Relaxed crystal structures

Al2SnO5 (P-1), relaxed in r2SCAN:
{"group": "P-1", "cell": {"a": 5.752, "b": 7.462, "c": 8.387, "alpha": 73.54, "beta": 89.36, "gamma": 78.8}, "sites": [["Al", "2i", 0.0496, 0.3019, 0.2995], ["Al", "2i", 0.1443, 0.9027, 0.3966], ["Al", "2i", 0.3456, 0.0991, 0.098], ["Al", "2i", 0.4445, 0.7222, 0.6939], ["Sn", "2i", 0.2054, 0.6926, 0.0661], ["Sn", "2i", 0.3018, 0.3059, 0.6635], ["O", "2i", 0.0699, 0.2877, 0.0727], ["O", "2i", 0.038, 0.2848, 0.5338], ["O", "2i", 0.1321, 0.893, 0.6307], ["O", "2i", 0.1675, 0.9005, 0.1729], ["O", "2i", 0.2612, 0.4692, 0.2632], ["O", "2i", 0.2448, 0.531, 0.7458], ["O", "2i", 0.3264, 0.1072, 0.3252], ["O", "2i", 0.3742, 0.1013, 0.8755], ["O", "2i", 0.4588, 0.7236, 0.9134], ["O", "2i", 0.4284, 0.7261, 0.473]]}
